Relaxed structures from a DFT study of these cases:
- a 2-atom Pt cluster on bare MgO(100)
- a single Pt adatom on bare MgO(100)
- a 3-atom Pt cluster on bare MgO(100)
- a 4-atom Pt cluster on bare MgO(100)
- a 5-atom Pt cluster on bare MgO(100)
- a 6-atom Pt cluster on bare MgO(100)

They can include metastable forms and reference structures, such as a clean host or a free molecule. Learned potentials proposed many of the starting structures, and made any amorphous part.

A slab (Mg48O48Pt2, net moment 2 μB), relaxed in rev-vdW-DF2 with the first 32 atoms held:
98
Lattice="11.8655 0 0 0 11.8655 0 0 0 22.7" pbc="T T F"
O 1.465 1.476 2
O 4.431 1.476 2
O 7.398 1.476 2
O 10.364 1.476 2
Mg 2.948 2.96 2.04
Mg 5.915 2.96 2.04
Mg 8.881 2.96 2.04
Mg 11.847 2.96 2.04
O 1.465 4.443 2
O 4.431 4.443 2
O 7.398 4.443 2
O 10.364 4.443 2
Mg 2.948 5.926 2.04
Mg 5.915 5.926 2.04
Mg 8.881 5.926 2.04
Mg 11.847 5.926 2.04
O 1.465 7.409 2
O 4.431 7.409 2
O 7.398 7.409 2
O 10.364 7.409 2
Mg 2.948 8.892 2.04
Mg 5.915 8.892 2.04
Mg 8.881 8.892 2.04
Mg 11.847 8.892 2.04
O 1.465 10.376 2
O 4.431 10.376 2
O 7.398 10.376 2
O 10.364 10.376 2
Mg 2.948 11.859 2.04
Mg 5.915 11.859 2.04
Mg 8.881 11.859 2.04
Mg 11.847 11.859 2.04
Mg 1.469 1.472 4.148
Mg 7.393 1.472 4.148
O 2.948 2.958 4.149
O 5.915 2.958 4.149
Mg 4.431 4.443 4.148
Mg 10.364 4.443 4.122
O 2.948 5.928 4.149
O 5.915 5.927 4.149
Mg 1.47 7.414 4.148
Mg 7.393 7.414 4.148
O 2.949 8.893 4.148
O 5.913 8.893 4.148
O 8.879 8.892 4.149
O 11.849 8.892 4.149
Mg 4.431 10.376 4.149
Mg 10.364 10.376 4.148
O 2.949 11.857 4.148
O 5.913 11.857 4.148
O 8.879 11.859 4.149
O 11.849 11.859 4.149
Mg 4.431 1.475 4.15
Mg 10.364 1.476 4.158
O 8.887 2.966 4.168
O 11.841 2.966 4.168
Mg 1.465 4.443 4.159
Mg 7.398 4.443 4.159
O 8.887 5.92 4.168
O 11.841 5.92 4.168
Mg 4.431 7.411 4.15
Mg 10.364 7.409 4.159
Mg 1.467 10.376 4.15
Mg 7.396 10.376 4.151
O 1.48 1.462 6.294
O 4.431 1.476 6.295
O 7.383 1.462 6.294
O 10.364 1.474 6.282
Mg 0.042 2.899 6.3
Mg 8.821 2.9 6.299
Mg 2.959 2.96 6.267
Mg 5.904 2.96 6.267
O 1.467 4.443 6.282
O 4.431 4.443 6.294
O 7.396 4.443 6.283
O 10.362 4.445 6.314
Mg 2.959 5.926 6.267
Mg 5.904 5.926 6.267
Mg 0.042 5.986 6.299
Mg 8.821 5.986 6.298
O 1.479 7.424 6.294
O 4.431 7.409 6.295
O 7.383 7.423 6.294
O 10.364 7.411 6.283
Mg 2.952 8.896 6.266
Mg 5.911 8.896 6.266
Mg 8.881 8.903 6.267
Mg 11.847 8.903 6.267
O 1.465 10.375 6.295
O 4.431 10.376 6.296
O 7.398 10.375 6.295
O 10.364 10.375 6.294
Mg 8.881 11.848 6.267
Mg 11.847 11.848 6.267
Mg 2.952 11.855 6.266
Mg 5.911 11.855 6.266
Pt 10.374 4.433 8.322
Pt 10.398 4.407 10.652

A slab (Mg48O48Pt3), relaxed in r2SCAN+rVV10 with the first 32 atoms held:
99
Lattice="11.8655 0 0 0 11.8655 0 0 0 22.7" pbc="T T F"
O 1.465 1.476 2
O 4.431 1.476 2
O 7.398 1.476 2
O 10.364 1.476 2
Mg 2.948 2.96 2.04
Mg 5.915 2.96 2.04
Mg 8.881 2.96 2.04
Mg 11.847 2.96 2.04
O 1.465 4.443 2
O 4.431 4.443 2
O 7.398 4.443 2
O 10.364 4.443 2
Mg 2.948 5.926 2.04
Mg 5.915 5.926 2.04
Mg 8.881 5.926 2.04
Mg 11.847 5.926 2.04
O 1.465 7.409 2
O 4.431 7.409 2
O 7.398 7.409 2
O 10.364 7.409 2
Mg 2.948 8.892 2.04
Mg 5.915 8.892 2.04
Mg 8.881 8.892 2.04
Mg 11.847 8.892 2.04
O 1.465 10.376 2
O 4.431 10.376 2
O 7.398 10.376 2
O 10.364 10.376 2
Mg 2.948 11.859 2.04
Mg 5.915 11.859 2.04
Mg 8.881 11.859 2.04
Mg 11.847 11.859 2.04
O 2.942 0.001 4.139
O 11.854 0.001 4.139
Mg 1.465 1.472 4.103
Mg 4.435 1.477 4.12
Mg 7.398 1.477 4.108
Mg 10.361 1.477 4.12
O 2.942 2.957 4.128
O 5.916 2.963 4.109
O 8.88 2.963 4.109
O 11.853 2.957 4.128
Mg 1.465 4.443 4.133
Mg 4.438 4.443 4.111
Mg 7.398 4.443 4.111
Mg 10.356 4.443 4.111
O 2.942 5.929 4.128
O 5.916 5.923 4.109
O 8.88 5.923 4.109
O 11.853 5.929 4.128
Mg 1.465 7.414 4.105
Mg 4.435 7.408 4.119
Mg 7.398 7.407 4.109
Mg 10.361 7.409 4.119
O 2.942 8.884 4.139
O 5.917 8.89 4.106
O 8.879 8.89 4.106
O 11.854 8.884 4.139
Mg 1.465 10.376 4.106
Mg 4.437 10.376 4.116
Mg 7.398 10.376 4.109
Mg 10.359 10.376 4.117
O 5.917 11.861 4.106
O 8.878 11.861 4.106
O 1.465 10.376 6.142
O 4.454 1.488 6.208
O 7.398 1.477 6.22
O 10.342 1.487 6.208
Mg 2.996 2.995 6.217
Mg 5.928 2.958 6.192
Mg 8.868 2.957 6.191
Mg 11.8 2.994 6.218
O 1.465 4.443 6.244
O 4.449 4.443 6.226
O 7.398 4.443 6.223
O 10.346 4.443 6.227
Mg 2.995 5.891 6.217
Mg 5.927 5.928 6.191
Mg 8.868 5.928 6.192
Mg 11.801 5.891 6.217
O 4.453 7.398 6.208
O 7.397 7.408 6.22
O 10.342 7.398 6.208
Mg 5.937 8.892 6.19
Mg 8.86 8.889 6.19
O 4.476 10.376 6.203
O 7.398 10.375 6.218
O 10.32 10.376 6.203
Mg 5.936 11.861 6.19
Mg 8.86 11.86 6.19
O 1.465 1.569 6.268
O 1.464 7.316 6.267
Mg 3.051 8.904 6.266
Mg 11.745 8.905 6.267
Mg 3.051 11.846 6.266
Mg 11.744 11.846 6.266
Pt 1.465 0.985 8.245
Pt 1.465 7.907 8.246
Pt 1.465 10.379 8.332

A slab (Mg48O48Pt3), relaxed in r2SCAN+rVV10 with the first 32 atoms held:
99
Lattice="11.8655 0 0 0 11.8655 0 0 0 22.7" pbc="T T F"
O 1.465 1.476 2
O 4.431 1.476 2
O 7.398 1.476 2
O 10.364 1.476 2
Mg 2.948 2.96 2.04
Mg 5.915 2.96 2.04
Mg 8.881 2.96 2.04
Mg 11.847 2.96 2.04
O 1.465 4.443 2
O 4.431 4.443 2
O 7.398 4.443 2
O 10.364 4.443 2
Mg 2.948 5.926 2.04
Mg 5.915 5.926 2.04
Mg 8.881 5.926 2.04
Mg 11.847 5.926 2.04
O 1.465 7.409 2
O 4.431 7.409 2
O 7.398 7.409 2
O 10.364 7.409 2
Mg 2.948 8.892 2.04
Mg 5.915 8.892 2.04
Mg 8.881 8.892 2.04
Mg 11.847 8.892 2.04
O 1.465 10.376 2
O 4.431 10.376 2
O 7.398 10.376 2
O 10.364 10.376 2
Mg 2.948 11.859 2.04
Mg 5.915 11.859 2.04
Mg 8.881 11.859 2.04
Mg 11.847 11.859 2.04
Mg 1.465 1.476 4.113
Mg 4.426 1.476 4.12
Mg 7.398 1.476 4.11
Mg 10.369 1.476 4.12
O 2.945 2.962 4.11
O 5.92 2.968 4.141
O 8.875 2.968 4.141
O 11.85 2.962 4.11
Mg 1.465 4.444 4.112
Mg 4.428 4.443 4.123
Mg 7.398 4.438 4.106
Mg 10.367 4.443 4.124
O 2.947 5.929 4.113
O 5.92 5.923 4.132
O 8.875 5.923 4.132
O 11.848 5.929 4.113
Mg 1.465 7.409 4.115
Mg 4.424 7.409 4.115
Mg 7.398 7.409 4.138
Mg 10.371 7.409 4.115
O 2.947 8.889 4.113
O 5.92 8.895 4.132
O 8.875 8.895 4.132
O 11.848 8.889 4.113
Mg 1.465 10.375 4.112
Mg 4.428 10.376 4.123
Mg 7.398 10.38 4.106
Mg 10.367 10.376 4.124
O 2.945 11.857 4.11
O 5.92 11.85 4.141
O 8.875 11.85 4.141
O 11.85 11.857 4.11
O 7.398 1.477 6.148
O 1.465 1.476 6.225
O 4.388 1.476 6.21
O 10.407 1.476 6.21
Mg 0.003 2.962 6.198
Mg 2.926 2.962 6.198
O 1.465 4.444 6.227
O 4.409 4.454 6.215
O 10.386 4.454 6.216
Mg 2.934 5.924 6.2
Mg 11.861 5.924 6.2
Mg 5.865 5.96 6.226
Mg 8.93 5.96 6.226
O 1.465 7.409 6.231
O 4.412 7.409 6.235
O 10.383 7.409 6.235
Mg 2.934 8.895 6.2
Mg 5.865 8.858 6.226
Mg 8.93 8.858 6.226
Mg 11.861 8.895 6.2
O 1.465 10.374 6.227
O 4.409 10.364 6.215
O 10.386 10.364 6.215
Mg 0.004 11.857 6.198
Mg 2.926 11.857 6.198
Mg 5.813 0.008 6.275
Mg 8.983 0.008 6.276
Mg 5.813 2.945 6.276
Mg 8.982 2.945 6.276
O 7.398 4.538 6.276
O 7.398 7.409 6.252
O 7.398 10.281 6.279
Pt 7.396 1.483 8.336
Pt 7.397 3.957 8.254
Pt 7.397 10.875 8.255

A slab (Mg48O48Pt3, net moment 2 μB), relaxed in r2SCAN+rVV10 with the first 32 atoms held:
99
Lattice="11.8655 0 0 0 11.8655 0 0 0 22.7" pbc="T T F"
O 1.465 1.476 2
O 4.431 1.476 2
O 7.398 1.476 2
O 10.364 1.476 2
Mg 2.948 2.96 2.04
Mg 5.915 2.96 2.04
Mg 8.881 2.96 2.04
Mg 11.847 2.96 2.04
O 1.465 4.443 2
O 4.431 4.443 2
O 7.398 4.443 2
O 10.364 4.443 2
Mg 2.948 5.926 2.04
Mg 5.915 5.926 2.04
Mg 8.881 5.926 2.04
Mg 11.847 5.926 2.04
O 1.465 7.409 2
O 4.431 7.409 2
O 7.398 7.409 2
O 10.364 7.409 2
Mg 2.948 8.892 2.04
Mg 5.915 8.892 2.04
Mg 8.881 8.892 2.04
Mg 11.847 8.892 2.04
O 1.465 10.376 2
O 4.431 10.376 2
O 7.398 10.376 2
O 10.364 10.376 2
Mg 2.948 11.859 2.04
Mg 5.915 11.859 2.04
Mg 8.881 11.859 2.04
Mg 11.847 11.859 2.04
Mg 1.463 1.478 4.125
Mg 4.437 1.48 4.122
Mg 7.4 1.48 4.118
Mg 10.359 1.481 4.117
O 2.947 2.96 4.115
O 5.918 2.962 4.114
O 8.881 2.961 4.117
O 11.845 2.96 4.117
Mg 1.464 4.443 4.116
Mg 4.434 4.443 4.116
Mg 7.399 4.443 4.117
Mg 10.363 4.443 4.119
O 2.947 5.926 4.115
O 5.918 5.923 4.114
O 8.881 5.924 4.117
O 11.845 5.926 4.117
Mg 1.463 7.407 4.126
Mg 4.437 7.406 4.123
Mg 7.399 7.406 4.118
Mg 10.359 7.404 4.117
O 5.914 8.892 4.124
O 8.881 8.89 4.119
O 11.85 8.895 4.129
Mg 1.462 10.376 4.109
Mg 4.436 10.376 4.109
Mg 7.396 10.376 4.126
Mg 10.361 10.376 4.125
O 5.914 11.859 4.124
O 8.881 11.861 4.119
O 11.85 11.856 4.129
O 2.945 8.906 4.154
O 2.945 11.845 4.154
Mg 5.956 0.032 6.23
Mg 11.79 0.039 6.222
O 1.456 1.491 6.225
O 4.445 1.504 6.214
O 7.406 1.486 6.235
O 10.353 1.487 6.235
Mg 2.95 2.979 6.2
Mg 5.917 2.97 6.201
Mg 8.88 2.964 6.203
Mg 11.846 2.97 6.203
O 1.465 4.443 6.232
O 4.432 4.443 6.231
O 7.399 4.443 6.235
O 10.364 4.443 6.236
Mg 2.95 5.906 6.2
Mg 5.917 5.916 6.201
Mg 8.88 5.921 6.203
Mg 11.846 5.916 6.203
O 1.456 7.395 6.225
O 4.445 7.382 6.215
O 7.406 7.4 6.235
O 10.353 7.398 6.235
Mg 11.79 8.846 6.222
Mg 5.956 8.854 6.23
Mg 8.876 8.893 6.206
O 1.375 10.375 6.247
O 4.513 10.375 6.201
O 7.407 10.376 6.236
O 10.352 10.376 6.234
Mg 8.876 11.858 6.206
Mg 2.969 0.098 6.269
Mg 2.969 8.788 6.269
Pt 1.659 10.376 8.293
Pt 4.176 10.377 8.269
Pt 2.826 10.379 10.401

A slab (Mg48O48Pt3), relaxed in PBEsol with the first 32 atoms held:
99
Lattice="11.8655 0 0 0 11.8655 0 0 0 22.7" pbc="T T F"
O 1.465 1.476 2
O 4.431 1.476 2
O 7.398 1.476 2
O 10.364 1.476 2
Mg 2.948 2.96 2.04
Mg 5.915 2.96 2.04
Mg 8.881 2.96 2.04
Mg 11.847 2.96 2.04
O 1.465 4.443 2
O 4.431 4.443 2
O 7.398 4.443 2
O 10.364 4.443 2
Mg 2.948 5.926 2.04
Mg 5.915 5.926 2.04
Mg 8.881 5.926 2.04
Mg 11.847 5.926 2.04
O 1.465 7.409 2
O 4.431 7.409 2
O 7.398 7.409 2
O 10.364 7.409 2
Mg 2.948 8.892 2.04
Mg 5.915 8.892 2.04
Mg 8.881 8.892 2.04
Mg 11.847 8.892 2.04
O 1.465 10.376 2
O 4.431 10.376 2
O 7.398 10.376 2
O 10.364 10.376 2
Mg 2.948 11.859 2.04
Mg 5.915 11.859 2.04
Mg 8.881 11.859 2.04
Mg 11.847 11.859 2.04
Mg 1.465 1.476 4.125
Mg 4.427 1.476 4.137
Mg 7.398 1.476 4.122
Mg 10.368 1.476 4.137
O 2.946 2.962 4.123
O 11.85 2.962 4.123
Mg 1.465 4.444 4.125
Mg 4.428 4.444 4.138
Mg 7.398 4.44 4.123
Mg 10.367 4.444 4.138
O 2.947 5.929 4.125
O 5.92 5.923 4.146
O 8.875 5.923 4.146
O 11.849 5.929 4.125
Mg 1.465 7.409 4.128
Mg 4.425 7.409 4.128
Mg 10.37 7.409 4.128
O 2.947 8.889 4.125
O 5.919 8.895 4.144
O 8.876 8.895 4.145
O 11.849 8.889 4.125
Mg 1.465 10.374 4.125
Mg 4.428 10.375 4.137
Mg 7.398 10.378 4.122
Mg 10.367 10.375 4.138
O 2.946 11.857 4.123
O 11.85 11.857 4.123
O 5.923 2.967 4.163
O 8.872 2.967 4.163
Mg 7.398 7.41 4.152
O 5.923 11.851 4.161
O 8.873 11.851 4.161
O 4.384 1.477 6.24
O 7.397 1.472 6.181
O 10.411 1.477 6.24
Mg 0.007 2.963 6.222
Mg 2.923 2.963 6.222
O 4.404 4.457 6.244
O 10.392 4.457 6.244
Mg 2.933 5.925 6.224
Mg 11.862 5.925 6.224
Mg 2.933 8.893 6.224
Mg 11.862 8.893 6.224
O 4.404 10.361 6.243
O 10.392 10.361 6.243
Mg 0.007 11.856 6.222
Mg 2.923 11.856 6.222
O 1.465 1.476 6.253
Mg 5.802 2.956 6.316
Mg 8.993 2.956 6.316
O 1.465 4.444 6.256
O 7.398 4.562 6.316
Mg 5.868 5.963 6.253
Mg 8.928 5.963 6.253
O 1.465 7.409 6.26
O 4.411 7.409 6.264
O 7.398 7.41 6.277
O 10.384 7.409 6.264
Mg 5.867 8.856 6.253
Mg 8.928 8.856 6.254
O 7.397 10.257 6.31
O 1.465 10.374 6.256
Mg 5.801 11.862 6.313
Mg 8.995 11.863 6.314
Pt 7.399 1.466 8.29
Pt 7.398 3.897 8.284
Pt 7.399 10.899 8.278

A slab (Mg48O48Pt3), relaxed in rev-vdW-DF2 with the first 32 atoms held:
99
Lattice="11.8655 0 0 0 11.8655 0 0 0 22.7" pbc="T T F"
O 1.465 1.476 2
O 4.431 1.476 2
O 7.398 1.476 2
O 10.364 1.476 2
Mg 2.948 2.96 2.04
Mg 5.915 2.96 2.04
Mg 8.881 2.96 2.04
Mg 11.847 2.96 2.04
O 1.465 4.443 2
O 4.431 4.443 2
O 7.398 4.443 2
O 10.364 4.443 2
Mg 2.948 5.926 2.04
Mg 5.915 5.926 2.04
Mg 8.881 5.926 2.04
Mg 11.847 5.926 2.04
O 1.465 7.409 2
O 4.431 7.409 2
O 7.398 7.409 2
O 10.364 7.409 2
Mg 2.948 8.892 2.04
Mg 5.915 8.892 2.04
Mg 8.881 8.892 2.04
Mg 11.847 8.892 2.04
O 1.465 10.376 2
O 4.431 10.376 2
O 7.398 10.376 2
O 10.364 10.376 2
Mg 2.948 11.859 2.04
Mg 5.915 11.859 2.04
Mg 8.881 11.859 2.04
Mg 11.847 11.859 2.04
Mg 1.465 1.476 4.143
Mg 7.398 1.476 4.139
O 2.946 2.961 4.14
O 11.85 2.961 4.14
Mg 1.465 4.444 4.142
Mg 7.398 4.438 4.136
O 2.947 5.929 4.143
O 11.848 5.929 4.143
Mg 1.465 7.409 4.145
Mg 4.424 7.409 4.146
Mg 10.371 7.409 4.146
O 2.947 8.889 4.142
O 11.848 8.889 4.142
Mg 1.465 10.375 4.142
Mg 7.398 10.38 4.135
O 2.946 11.857 4.14
O 11.85 11.857 4.14
Mg 4.427 1.476 4.152
Mg 10.368 1.476 4.152
O 5.921 2.967 4.172
O 8.874 2.967 4.173
Mg 4.428 4.443 4.154
Mg 10.367 4.443 4.155
O 5.92 5.923 4.163
O 8.875 5.923 4.163
Mg 7.398 7.409 4.169
O 5.92 8.895 4.163
O 8.875 8.895 4.163
Mg 4.428 10.376 4.154
Mg 10.367 10.376 4.155
O 5.922 11.851 4.173
O 8.874 11.851 4.173
O 7.398 1.477 6.205
Mg 5.814 0.004 6.343
Mg 8.981 0.004 6.343
O 1.465 1.476 6.285
O 4.39 1.476 6.268
O 10.405 1.476 6.268
Mg 5.814 2.949 6.343
Mg 8.981 2.949 6.343
Mg 0.003 2.962 6.26
Mg 2.927 2.962 6.26
O 1.465 4.444 6.287
O 4.408 4.455 6.272
O 7.398 4.535 6.34
O 10.387 4.455 6.273
Mg 2.934 5.924 6.262
Mg 11.861 5.924 6.262
Mg 5.866 5.96 6.29
Mg 8.929 5.96 6.29
O 1.465 7.409 6.29
O 4.412 7.409 6.295
O 7.398 7.409 6.311
O 10.384 7.409 6.295
Mg 2.934 8.894 6.262
Mg 5.866 8.858 6.29
Mg 8.929 8.858 6.29
Mg 11.861 8.894 6.262
O 7.398 10.283 6.342
O 1.465 10.374 6.287
O 4.408 10.364 6.273
O 10.387 10.364 6.273
Mg 0.003 11.857 6.26
Mg 2.927 11.857 6.26
Pt 7.397 1.479 8.391
Pt 7.397 3.955 8.35
Pt 7.397 10.869 8.351

A slab (Mg48O48Pt3, net moment 1.9 μB), relaxed in PBEsol with the first 32 atoms held:
99
Lattice="11.8655 0 0 0 11.8655 0 0 0 22.7" pbc="T T F"
O 1.465 1.476 2
O 4.431 1.476 2
O 7.398 1.476 2
O 10.364 1.476 2
Mg 2.948 2.96 2.04
Mg 5.915 2.96 2.04
Mg 8.881 2.96 2.04
Mg 11.847 2.96 2.04
O 1.465 4.443 2
O 4.431 4.443 2
O 7.398 4.443 2
O 10.364 4.443 2
Mg 2.948 5.926 2.04
Mg 5.915 5.926 2.04
Mg 8.881 5.926 2.04
Mg 11.847 5.926 2.04
O 1.465 7.409 2
O 4.431 7.409 2
O 7.398 7.409 2
O 10.364 7.409 2
Mg 2.948 8.892 2.04
Mg 5.915 8.892 2.04
Mg 8.881 8.892 2.04
Mg 11.847 8.892 2.04
O 1.465 10.376 2
O 4.431 10.376 2
O 7.398 10.376 2
O 10.364 10.376 2
Mg 2.948 11.859 2.04
Mg 5.915 11.859 2.04
Mg 8.881 11.859 2.04
Mg 11.847 11.859 2.04
Mg 1.462 1.478 4.139
Mg 4.435 1.479 4.138
Mg 7.4 1.48 4.131
Mg 10.361 1.481 4.131
O 2.948 2.96 4.127
O 5.918 2.961 4.128
O 8.881 2.961 4.129
O 11.844 2.961 4.128
Mg 1.463 4.443 4.129
Mg 4.434 4.443 4.129
Mg 7.399 4.443 4.131
Mg 10.363 4.443 4.131
O 2.948 5.926 4.127
O 5.918 5.924 4.128
O 8.881 5.924 4.129
O 11.844 5.925 4.128
Mg 1.462 7.407 4.14
Mg 4.435 7.407 4.139
Mg 7.4 7.406 4.131
Mg 10.361 7.405 4.131
O 5.913 8.894 4.14
O 8.881 8.891 4.132
O 11.849 8.894 4.141
Mg 1.462 10.376 4.122
Mg 4.435 10.376 4.122
Mg 7.397 10.376 4.14
Mg 10.364 10.376 4.14
O 5.913 11.857 4.14
O 8.881 11.86 4.132
O 11.849 11.857 4.141
O 2.948 8.907 4.171
O 2.948 11.844 4.171
O 1.453 1.499 6.249
O 4.444 1.501 6.247
Mg 2.949 2.981 6.224
Mg 5.917 2.971 6.226
Mg 8.881 2.965 6.227
Mg 11.845 2.971 6.226
Mg 2.949 5.905 6.224
Mg 5.917 5.915 6.226
Mg 8.881 5.921 6.227
Mg 11.845 5.914 6.226
O 1.453 7.387 6.249
O 4.444 7.385 6.247
Mg 8.88 8.893 6.231
Mg 8.88 11.859 6.231
Mg 5.964 0.036 6.256
Mg 11.794 0.039 6.254
Mg 2.953 0.102 6.305
O 7.408 1.488 6.264
O 10.353 1.489 6.264
O 1.465 4.443 6.26
O 4.432 4.443 6.259
O 7.398 4.443 6.264
O 10.364 4.443 6.264
O 7.408 7.398 6.264
O 10.353 7.397 6.264
Mg 2.953 8.784 6.305
Mg 5.964 8.849 6.256
Mg 11.794 8.847 6.254
O 1.37 10.375 6.257
O 4.522 10.375 6.251
O 7.409 10.376 6.266
O 10.352 10.376 6.266
Pt 1.692 10.376 8.3
Pt 4.196 10.377 8.299
Pt 2.935 10.376 10.414

A slab (Mg48O48Pt3, net moment 1.6 μB), relaxed in rev-vdW-DF2 with the first 32 atoms held:
99
Lattice="11.8655 0 0 0 11.8655 0 0 0 22.7" pbc="T T F"
O 1.465 1.476 2
O 4.431 1.476 2
O 7.398 1.476 2
O 10.364 1.476 2
Mg 2.948 2.96 2.04
Mg 5.915 2.96 2.04
Mg 8.881 2.96 2.04
Mg 11.847 2.96 2.04
O 1.465 4.443 2
O 4.431 4.443 2
O 7.398 4.443 2
O 10.364 4.443 2
Mg 2.948 5.926 2.04
Mg 5.915 5.926 2.04
Mg 8.881 5.926 2.04
Mg 11.847 5.926 2.04
O 1.465 7.409 2
O 4.431 7.409 2
O 7.398 7.409 2
O 10.364 7.409 2
Mg 2.948 8.892 2.04
Mg 5.915 8.892 2.04
Mg 8.881 8.892 2.04
Mg 11.847 8.892 2.04
O 1.465 10.376 2
O 4.431 10.376 2
O 7.398 10.376 2
O 10.364 10.376 2
Mg 2.948 11.859 2.04
Mg 5.915 11.859 2.04
Mg 8.881 11.859 2.04
Mg 11.847 11.859 2.04
Mg 7.4 1.48 4.148
Mg 10.361 1.48 4.147
O 2.948 2.96 4.144
O 5.918 2.961 4.144
O 8.881 2.961 4.146
O 11.845 2.961 4.146
Mg 1.463 4.443 4.145
Mg 4.433 4.443 4.145
Mg 7.399 4.443 4.147
Mg 10.363 4.443 4.148
O 2.948 5.926 4.144
O 5.918 5.925 4.145
O 8.881 5.925 4.146
O 11.845 5.925 4.146
Mg 7.4 7.406 4.148
Mg 10.361 7.405 4.148
Mg 1.462 10.376 4.136
Mg 4.434 10.376 4.138
Mg 1.463 1.479 4.156
Mg 4.434 1.479 4.154
Mg 1.463 7.407 4.156
Mg 4.434 7.406 4.154
O 2.947 8.906 4.184
O 5.913 8.895 4.156
O 8.881 8.891 4.15
O 11.85 8.895 4.158
Mg 7.397 10.376 4.156
Mg 10.364 10.376 4.156
O 2.947 11.845 4.184
O 5.913 11.857 4.156
O 8.881 11.86 4.15
O 11.85 11.856 4.158
Mg 5.957 0.034 6.289
Mg 11.801 0.037 6.286
Mg 2.954 0.09 6.333
O 1.455 1.494 6.277
O 4.443 1.498 6.273
O 7.407 1.486 6.294
O 10.354 1.487 6.293
Mg 2.949 2.978 6.261
Mg 5.916 2.97 6.263
Mg 8.88 2.965 6.265
Mg 11.846 2.97 6.264
O 1.465 4.443 6.29
O 4.432 4.443 6.289
O 7.398 4.443 6.294
O 10.364 4.443 6.294
Mg 2.949 5.908 6.261
Mg 5.916 5.916 6.263
Mg 8.881 5.921 6.265
Mg 11.846 5.915 6.264
O 1.455 7.391 6.277
O 4.443 7.387 6.273
O 7.407 7.399 6.294
O 10.354 7.398 6.294
Mg 2.955 8.796 6.333
Mg 11.801 8.849 6.286
Mg 5.957 8.851 6.289
Mg 8.88 8.892 6.269
O 1.389 10.375 6.295
O 4.504 10.375 6.286
O 7.404 10.376 6.297
O 10.356 10.376 6.297
Mg 8.88 11.859 6.269
Pt 1.672 10.376 8.381
Pt 4.186 10.377 8.383
Pt 2.905 10.379 10.524

A slab (Mg48O48Pt4), relaxed in r2SCAN+rVV10 with the first 32 atoms held:
100
Lattice="11.8655 0 0 0 11.8655 0 0 0 22.7" pbc="T T F"
O 1.465 1.476 2
O 4.431 1.476 2
O 7.398 1.476 2
O 10.364 1.476 2
Mg 2.948 2.96 2.04
Mg 5.915 2.96 2.04
Mg 8.881 2.96 2.04
Mg 11.847 2.96 2.04
O 1.465 4.443 2
O 4.431 4.443 2
O 7.398 4.443 2
O 10.364 4.443 2
Mg 2.948 5.926 2.04
Mg 5.915 5.926 2.04
Mg 8.881 5.926 2.04
Mg 11.847 5.926 2.04
O 1.465 7.409 2
O 4.431 7.409 2
O 7.398 7.409 2
O 10.364 7.409 2
Mg 2.948 8.892 2.04
Mg 5.915 8.892 2.04
Mg 8.881 8.892 2.04
Mg 11.847 8.892 2.04
O 1.465 10.376 2
O 4.431 10.376 2
O 7.398 10.376 2
O 10.364 10.376 2
Mg 2.948 11.859 2.04
Mg 5.915 11.859 2.04
Mg 8.881 11.859 2.04
Mg 11.847 11.859 2.04
O 8.87 0.006 4.102
Mg 1.461 1.481 4.132
Mg 4.431 1.479 4.136
Mg 7.409 1.483 4.121
Mg 10.361 1.487 4.109
O 2.95 2.956 4.114
O 5.912 2.958 4.113
O 8.881 2.97 4.104
O 11.852 2.965 4.107
Mg 1.462 4.443 4.113
Mg 4.432 4.441 4.113
Mg 7.402 4.441 4.112
Mg 10.364 4.443 4.114
O 2.948 5.93 4.114
O 5.911 5.926 4.112
O 8.881 5.919 4.105
O 11.85 5.925 4.111
Mg 1.459 7.405 4.132
Mg 4.428 7.404 4.133
Mg 7.405 7.399 4.115
Mg 10.362 7.4 4.109
O 0.008 8.894 4.125
O 8.867 8.878 4.097
Mg 1.454 10.376 4.11
Mg 4.436 10.376 4.117
Mg 7.411 10.38 4.104
Mg 10.357 10.378 4.093
O 0.008 11.856 4.128
O 2.948 8.924 4.182
O 5.898 8.907 4.155
O 2.949 11.825 4.183
O 5.899 11.843 4.158
O 10.335 10.362 6.064
Mg 11.775 0.06 6.242
O 1.462 1.498 6.227
O 4.428 1.498 6.237
O 7.414 1.511 6.208
O 10.366 1.523 6.182
Mg 2.945 2.979 6.2
Mg 5.922 2.982 6.201
Mg 8.885 2.974 6.198
Mg 11.845 2.976 6.2
O 1.466 4.444 6.226
O 4.431 4.441 6.226
O 7.397 4.443 6.225
O 10.366 4.446 6.227
Mg 2.944 5.903 6.2
Mg 5.92 5.899 6.199
Mg 8.883 5.913 6.197
Mg 11.843 5.914 6.202
O 1.458 7.39 6.232
O 4.425 7.381 6.232
O 7.41 7.375 6.203
O 10.358 7.376 6.203
Mg 8.928 8.85 6.207
Mg 11.772 8.84 6.235
O 7.41 10.37 6.185
Mg 8.95 0.043 6.252
Mg 2.921 0.076 6.301
Mg 5.964 0.111 6.267
Mg 2.924 8.805 6.295
Mg 5.955 8.769 6.256
O 4.356 10.37 6.44
O 1.488 10.369 6.493
Pt 0.328 10.419 8.327
Pt 5.313 10.359 8.264
Pt 7.846 10.396 8.293
Pt 10.028 11.135 9.117
